Relaxed structures from a DFT study of the aqueous oxidation of the Si-Si bond of SiH(SiH3)2-SiH3 (a cluster model of silicon) by peracetic acid; 3 further explicit waters, one-step oxidation

They can include metastable forms and fragments. Learned potentials proposed many of the starting structures.

The reactants' complex (2 C, 20 H, 6 O and 4 Si atoms, singlet), relaxed in B3LYP-D4 in a continuum of water:
32
pbc="F F F"
Si -0.219 1.909 1.489
Si -0.931 1.203 -0.632
Si -3.243 0.802 -0.604
Si -0.427 2.85 -2.225
O 1.719 -2.878 -0.188
O 2.14 -1.783 -1.005
C 2.473 -0.685 -0.294
C 2.997 0.389 -1.197
O 2.371 -0.607 0.914
O 0.895 -1.989 2.841
O -1.643 -2.167 1.858
O -0.858 -2.939 -0.607
H 1.207 2.325 1.466
H -0.391 0.834 2.499
H -1.038 3.078 1.906
H -0.231 -0.055 -1.007
H -3.971 2.076 -0.365
H -3.699 0.232 -1.899
H -3.6 -0.151 0.481
H 1.029 3.151 -2.232
H -0.823 2.408 -3.588
H -1.163 4.102 -1.905
H -1.229 -2.605 0.254
H 2.728 0.21 -2.246
H 2.606 1.357 -0.858
H 4.095 0.405 -1.102
H 1.43 -1.583 2.125
H 0.977 -1.377 3.588
H -0.748 -2.041 2.265
H -2.071 -1.299 1.907
H -1.098 -2.27 -1.267
H 0.718 -2.898 -0.374

The products' complex (2 C, 20 H, 6 O and 4 Si atoms, singlet), relaxed in B3LYP-D4 in a continuum of water:
32
pbc="F F F"
Si 2.556 0.511 -3.463
Si 0.678 -0.172 -2.218
Si -1.176 1.19 -2.698
Si 2.072 -0.883 0.456
O 1.032 -0.105 -0.581
O -0.945 -1.735 1.858
C -1.796 -1.276 0.961
C -2.032 -2.216 -0.185
O -2.349 -0.182 1.07
O -0.468 1.916 0.765
O 0.592 2.066 3.272
O -0.555 -0.286 3.982
H 2.937 1.901 -3.098
H 3.721 -0.379 -3.214
H 2.225 0.471 -4.912
H 0.355 -1.583 -2.566
H -1.496 0.994 -4.138
H -2.364 0.826 -1.887
H -0.851 2.622 -2.478
H 1.841 -0.341 1.809
H 1.824 -2.342 0.415
H 3.466 -0.612 0.029
H 0.157 1.326 0.3
H -2.655 -3.053 0.17
H -1.079 -2.639 -0.533
H -2.547 -1.701 -1.004
H -1.226 1.323 0.946
H 0.224 2.106 2.351
H -0.152 0.601 3.781
H 0.235 2.845 3.724
H -0.832 -1.104 2.651
H -1.389 -0.091 4.436
